Relaxed structures from a DFT study of the reaction H2(g) → H* + H* (dissociative adsorption; H goes to the Ga adatom and H to the Ga rest atom) at an adatom and the nearest rest atom (bare Ga and bare Ga) on clean GaN(0001)-2×2 with Ga adatoms

They can include metastable forms and reference structures, such as a clean host or a free molecule. Learned potentials proposed many of the starting structures, and made any amorphous part.

A slab (B3F9Ga51H9N48), relaxed in r2SCAN+rVV10 with the first 45 atoms held:
120
Lattice="11.0051 0 0 -5.5026 9.5307 0 0 0 25" pbc="T T F"
F 3.091 1.156 6
F 8.459 2.099 6
F -0.544 3.099 6
F -2.412 4.332 6
F 2.956 5.276 6
F 4.958 6.276 6
F 3.091 7.509 6
F -2.546 8.453 6
F -0.544 9.453 6
B 3.668 0 6.457
B -1.834 3.177 6.457
B 3.668 6.354 6.457
H 9.171 0 6.987
H 0.917 1.588 6.987
H 6.42 1.588 6.987
H 3.668 3.177 6.987
H 0.917 4.765 6.987
H 6.42 4.765 6.987
H -1.834 6.354 6.987
H -4.585 7.942 6.987
H 0.917 7.942 6.987
N 3.668 0 7.997
N 9.171 0 7.997
N 0.917 1.588 7.997
N 6.42 1.588 7.997
N -1.834 3.177 7.997
N 3.668 3.177 7.997
N 0.917 4.765 7.997
N 6.42 4.765 7.997
N -1.834 6.354 7.997
N 3.668 6.354 7.997
N -4.585 7.942 7.997
N 0.917 7.942 7.997
Ga 1.834 0 8.635
Ga 7.337 0 8.635
Ga -0.917 1.588 8.635
Ga 4.586 1.588 8.635
Ga 1.834 3.177 8.635
Ga 7.337 3.177 8.635
Ga -0.917 4.765 8.635
Ga 4.585 4.765 8.635
Ga -3.668 6.354 8.635
Ga 1.834 6.354 8.635
Ga -0.917 7.942 8.635
Ga 4.585 7.942 8.635
N 1.825 0.005 10.578
N -0.908 1.583 10.578
N 4.589 1.595 10.577
N 1.832 3.173 10.57
N 7.328 3.182 10.578
N -0.914 4.772 10.576
N 4.595 4.76 10.578
N 7.334 6.349 10.57
N 1.825 6.358 10.578
N -0.908 7.937 10.578
N 4.589 7.948 10.576
N 1.832 9.526 10.57
Ga 9.171 0.003 11.223
Ga 6.422 1.59 11.223
Ga 3.669 3.18 11.223
Ga 9.17 3.175 11.207
Ga 0.919 4.767 11.222
Ga -1.834 6.357 11.223
Ga 3.667 6.352 11.206
Ga -4.583 7.944 11.223
Ga -1.835 9.529 11.207
Ga 0.917 1.587 11.251
Ga 6.419 4.764 11.25
Ga 0.917 7.941 11.251
N 9.168 3.172 13.147
N 3.666 6.349 13.146
N -1.837 9.526 13.147
N 9.167 0.005 13.156
N 0.918 1.589 13.216
N 6.426 1.587 13.156
N 3.664 3.182 13.156
N 0.924 4.764 13.156
N 6.42 4.766 13.216
N -1.839 6.359 13.156
N -4.579 7.941 13.156
N 0.918 7.943 13.216
Ga 7.352 0.026 13.828
Ga 4.585 1.587 13.798
Ga 10.056 1.59 13.822
Ga 1.849 3.204 13.828
Ga 7.354 3.151 13.822
Ga -0.918 4.764 13.798
Ga 4.554 4.767 13.822
Ga 1.851 6.327 13.822
Ga -3.653 6.38 13.828
Ga -0.949 7.944 13.823
Ga 4.585 7.941 13.798
Ga -3.651 9.504 13.822
N 4.585 1.588 15.668
N -0.918 4.764 15.668
N 4.585 7.942 15.667
N 7.351 0.024 15.798
N 10.058 1.588 15.794
N 1.848 3.201 15.798
N 7.352 3.151 15.794
N 4.556 4.765 15.794
N 1.849 6.328 15.794
N -3.654 6.378 15.798
N -0.947 7.942 15.794
N -3.653 9.505 15.794
Ga 0.916 1.587 16.11
Ga 6.419 4.764 16.11
Ga 0.916 7.941 16.11
Ga 3.682 0.024 16.55
Ga 6.391 1.588 16.547
Ga -1.82 3.201 16.547
Ga 3.682 3.152 16.547
Ga 0.889 4.766 16.548
Ga -1.82 6.33 16.548
Ga 3.682 6.378 16.549
Ga 6.391 7.942 16.547
Ga 3.682 9.506 16.548
Ga 4.587 1.59 18.202
Ga -0.917 4.765 18.202
Ga 4.586 7.943 18.202

A slab (B3F9Ga51H11N48), relaxed in r2SCAN+rVV10 with the first 45 atoms held:
122
Lattice="11.0051 0 0 -5.5026 9.5307 0 0 0 25" pbc="T T F"
F 3.091 1.156 6
F 8.459 2.099 6
F -0.544 3.099 6
F -2.412 4.332 6
F 2.956 5.276 6
F 4.958 6.276 6
F 3.091 7.509 6
F -2.546 8.453 6
F -0.544 9.453 6
B 3.668 0 6.457
B -1.834 3.177 6.457
B 3.668 6.354 6.457
H 9.171 0 6.987
H 0.917 1.588 6.987
H 6.42 1.588 6.987
H 3.668 3.177 6.987
H 0.917 4.765 6.987
H 6.42 4.765 6.987
H -1.834 6.354 6.987
H -4.585 7.942 6.987
H 0.917 7.942 6.987
N 3.668 0 7.997
N 9.171 0 7.997
N 0.917 1.588 7.997
N 6.42 1.588 7.997
N -1.834 3.177 7.997
N 3.668 3.177 7.997
N 0.917 4.765 7.997
N 6.42 4.765 7.997
N -1.834 6.354 7.997
N 3.668 6.354 7.997
N -4.585 7.942 7.997
N 0.917 7.942 7.997
Ga 1.834 0 8.635
Ga 7.337 0 8.635
Ga -0.917 1.588 8.635
Ga 4.586 1.588 8.635
Ga 1.834 3.177 8.635
Ga 7.337 3.177 8.635
Ga -0.917 4.765 8.635
Ga 4.585 4.765 8.635
Ga -3.668 6.354 8.635
Ga 1.834 6.354 8.635
Ga -0.917 7.942 8.635
Ga 4.585 7.942 8.635
N 1.825 0.005 10.577
N -0.908 1.583 10.577
N 4.588 1.594 10.577
N 1.831 3.173 10.569
N 7.328 3.182 10.579
N -0.914 4.771 10.577
N 4.594 4.76 10.578
N 7.334 6.35 10.57
N 1.825 6.358 10.578
N -0.908 7.938 10.579
N 4.589 7.949 10.577
N 1.832 9.526 10.57
Ga 9.172 0.004 11.224
Ga 6.421 1.59 11.223
Ga 3.668 3.179 11.223
Ga 9.171 3.174 11.208
Ga 0.919 4.766 11.223
Ga 6.419 4.764 11.25
Ga -1.834 6.357 11.223
Ga 3.667 6.352 11.205
Ga -4.583 7.945 11.224
Ga 0.916 7.941 11.25
Ga -1.837 9.529 11.208
Ga 0.917 1.587 11.25
N 9.169 3.17 13.148
N 3.666 6.349 13.145
N -1.839 9.526 13.148
N 9.168 0.007 13.157
N 0.918 1.589 13.211
N 6.426 1.587 13.156
N 3.662 3.182 13.156
N 0.924 4.762 13.156
N 6.42 4.766 13.215
N -1.838 6.359 13.156
N -4.578 7.943 13.157
N 0.917 7.944 13.215
Ga 7.353 0.027 13.825
Ga 4.584 1.587 13.796
Ga 10.063 1.59 13.829
Ga 1.846 3.199 13.833
Ga 7.355 3.15 13.82
Ga -0.918 4.763 13.797
Ga 4.553 4.766 13.819
Ga 1.851 6.326 13.819
Ga -3.654 6.381 13.826
Ga -0.949 7.945 13.821
Ga 4.585 7.941 13.797
Ga -3.655 9.51 13.829
N 4.585 1.588 15.668
N -0.918 4.764 15.668
N 4.584 7.941 15.668
N 7.351 0.024 15.796
N 10.063 1.588 15.797
N 1.847 3.199 15.797
N 7.351 3.151 15.794
N 4.556 4.765 15.791
N 1.849 6.328 15.791
N -3.655 6.378 15.796
N -0.947 7.942 15.794
N -3.656 9.509 15.797
Ga 6.418 4.764 16.108
Ga 0.917 7.941 16.107
Ga 0.917 1.589 16.159
Ga 3.68 0.022 16.545
Ga 6.393 1.587 16.543
Ga -1.821 3.198 16.543
Ga 3.68 3.155 16.54
Ga 0.892 4.765 16.542
Ga -1.822 6.33 16.544
Ga 3.68 6.375 16.546
Ga 6.392 7.943 16.545
Ga 3.683 9.507 16.545
Ga 4.591 1.594 18.196
Ga -0.916 4.772 18.196
Ga 4.582 7.936 18.198
H 1.296 1.477 18.329
H 0.627 1.844 18.33
